Relaxed surfaces of CaNiO3 (Pnma)

Miller indices refer to the conventional cell with roughly a = 4.8 Å, b = 5.2 Å, c = 8.7 Å. A slab's termination, or an adsorbate's site, needn't be the most stable one. Unless it was free, the lattice is the bulk crystal's, which may come from another functional.

A (011) slab (8 Ca, 8 Ni and 24 O atoms), relaxed in r2SCAN with the first 20 atoms held:
40
Lattice="4.8464 0 0 0 10.1385 0 0 0 22.4853" pbc="T T F"
O 4.201 2.817 6.334
O 3.069 7.887 6.334
Ca 3.649 0.318 6.579
Ca 3.621 5.387 6.579
O 1.823 1.579 7.105
O 1.826 4.086 7.072
O 0.6 6.648 7.105
O 0.597 9.155 7.072
Ni 0.594 2.843 7.716
Ni 1.83 7.912 7.716
Ni 3.007 2.84 7.753
Ni 4.262 7.909 7.753
O 4.251 4.068 8.44
O 3.019 9.137 8.44
O 4.257 1.629 8.482
O 3.013 6.698 8.482
O 1.828 2.866 9.162
O 0.596 7.935 9.162
Ca 1.223 0.348 9.251
Ca 1.2 5.417 9.251
Ca 3.625 2.942 10.719
Ca 3.645 8.012 10.719
O 3.067 0.431 10.819
O 4.203 5.5 10.819
O 0.609 1.67 11.532
O 1.814 6.739 11.532
O 1.809 4.294 11.552
O 0.615 9.363 11.552
Ni 1.865 0.451 12.234
Ni 0.559 5.52 12.234
Ni 4.276 0.448 12.279
Ni 2.993 5.517 12.279
O 3.041 1.711 12.887
O 4.231 4.27 12.91
O 4.229 6.78 12.887
O 3.038 9.34 12.91
Ca 1.202 2.977 13.414
Ca 1.221 8.047 13.414
O 0.672 0.464 13.659
O 1.751 5.533 13.659

A (011) slab with H2O added as an adsorbate (16 Ca, 2 H, 16 Ni and 49 O atoms), relaxed in r2SCAN with the first 40 atoms held:
83
Lattice="9.6928 0 0 0 10.1385 0 0 0 22.4853" pbc="T T F"
O 4.201 2.817 6.334
O 9.047 2.817 6.334
O 3.069 7.887 6.334
O 7.915 7.887 6.334
Ca 3.649 0.318 6.579
Ca 8.495 0.318 6.579
Ca 3.621 5.387 6.579
Ca 8.467 5.387 6.579
O 1.823 1.579 7.105
O 6.67 1.579 7.105
O 1.826 4.086 7.072
O 6.672 4.086 7.072
O 0.6 6.648 7.105
O 5.446 6.648 7.105
O 0.597 9.155 7.072
O 5.444 9.155 7.072
Ni 0.594 2.843 7.716
Ni 5.44 2.843 7.716
Ni 1.83 7.912 7.716
Ni 6.676 7.912 7.716
Ni 3.007 2.84 7.753
Ni 7.854 2.84 7.753
Ni 4.262 7.909 7.753
Ni 9.109 7.909 7.753
O 4.251 4.068 8.44
O 9.097 4.068 8.44
O 3.019 9.137 8.44
O 7.865 9.137 8.44
O 4.257 1.629 8.482
O 9.103 1.629 8.482
O 3.013 6.698 8.482
O 7.859 6.698 8.482
O 1.828 2.866 9.162
O 6.674 2.866 9.162
O 0.596 7.935 9.162
O 5.442 7.935 9.162
Ca 1.223 0.348 9.251
Ca 6.07 0.348 9.251
Ca 1.2 5.417 9.251
Ca 6.046 5.417 9.251
Ca 8.481 2.933 10.705
Ca 3.65 8.009 10.718
Ca 8.488 7.996 10.703
O 3.097 0.429 10.799
O 7.922 0.437 10.797
Ca 3.587 2.937 10.766
O 4.205 5.4 10.858
O 9.1 5.405 10.858
O 0.624 1.638 11.491
O 5.469 1.679 11.542
O 1.836 6.692 11.48
O 6.679 6.692 11.484
O 0.631 9.343 11.491
O 5.493 9.369 11.529
O 6.687 4.255 11.611
O 1.829 4.253 11.731
Ni 1.887 0.424 12.195
Ni 6.732 0.45 12.221
Ni 9.14 0.418 12.234
Ni 4.297 0.44 12.269
Ni 0.584 5.526 12.284
Ni 3.02 5.533 12.322
Ni 5.432 5.506 12.252
Ni 7.866 5.508 12.295
O 4.272 6.811 12.835
O 9.077 6.815 12.838
O 3.044 1.68 12.876
O 7.934 1.698 12.88
O 3.061 9.313 12.867
O 7.903 9.321 12.869
O 4.265 4.311 13.035
O 9.099 4.318 13.024
Ca 6.09 2.956 13.431
Ca 6.102 8.041 13.399
Ca 1.206 8.082 13.404
Ca 1.049 2.79 13.521
O 0.682 0.397 13.618
O 5.543 0.449 13.65
O 6.625 5.589 13.665
O 1.788 5.771 13.702
H 2.112 4.685 14.817
H 3.216 3.658 15.017
O 2.299 3.806 15.275

A (011) slab (16 Ca, 16 Ni and 48 O atoms), relaxed in r2SCAN with the first 40 atoms held:
80
Lattice="9.6928 0 0 0 10.1385 0 0 0 22.4853" pbc="T T F"
O 4.201 2.817 6.334
O 9.047 2.817 6.334
O 3.069 7.887 6.334
O 7.915 7.887 6.334
Ca 3.649 0.318 6.579
Ca 8.495 0.318 6.579
Ca 3.621 5.387 6.579
Ca 8.467 5.387 6.579
O 1.823 1.579 7.105
O 6.67 1.579 7.105
O 1.826 4.086 7.072
O 6.672 4.086 7.072
O 0.6 6.648 7.105
O 5.446 6.648 7.105
O 0.597 9.155 7.072
O 5.444 9.155 7.072
Ni 0.594 2.843 7.716
Ni 5.44 2.843 7.716
Ni 1.83 7.912 7.716
Ni 6.676 7.912 7.716
Ni 3.007 2.84 7.753
Ni 7.854 2.84 7.753
Ni 4.262 7.909 7.753
Ni 9.109 7.909 7.753
O 4.251 4.068 8.44
O 9.097 4.068 8.44
O 3.019 9.137 8.44
O 7.865 9.137 8.44
O 4.257 1.629 8.482
O 9.103 1.629 8.482
O 3.013 6.698 8.482
O 7.859 6.698 8.482
O 1.828 2.866 9.162
O 6.674 2.866 9.162
O 0.596 7.935 9.162
O 5.442 7.935 9.162
Ca 1.223 0.348 9.251
Ca 6.07 0.348 9.251
Ca 1.2 5.417 9.251
Ca 6.046 5.417 9.251
Ca 3.627 2.938 10.717
Ca 8.473 2.938 10.717
Ca 3.645 8.005 10.718
Ca 8.491 8.005 10.718
O 3.07 0.433 10.82
O 7.916 0.433 10.821
O 4.198 5.503 10.819
O 9.044 5.504 10.82
O 0.611 1.665 11.536
O 5.458 1.666 11.536
O 1.805 4.291 11.542
O 6.651 4.29 11.545
O 1.81 6.735 11.536
O 6.656 6.735 11.536
O 0.615 9.359 11.547
O 5.461 9.359 11.547
Ni 1.867 0.444 12.235
Ni 6.713 0.445 12.235
Ni 0.554 5.514 12.233
Ni 5.4 5.513 12.234
Ni 4.278 0.442 12.28
Ni 9.125 0.442 12.28
Ni 2.989 5.511 12.277
Ni 7.835 5.511 12.279
O 3.042 1.702 12.894
O 7.889 1.702 12.894
O 4.226 4.259 12.903
O 9.073 4.259 12.902
O 4.225 6.77 12.893
O 9.071 6.77 12.894
O 3.041 9.329 12.905
O 7.887 9.329 12.905
Ca 1.208 2.975 13.412
Ca 6.053 2.975 13.413
Ca 1.217 8.044 13.411
Ca 6.062 8.044 13.412
O 0.675 0.45 13.66
O 5.521 0.451 13.66
O 1.746 5.517 13.656
O 6.592 5.518 13.659
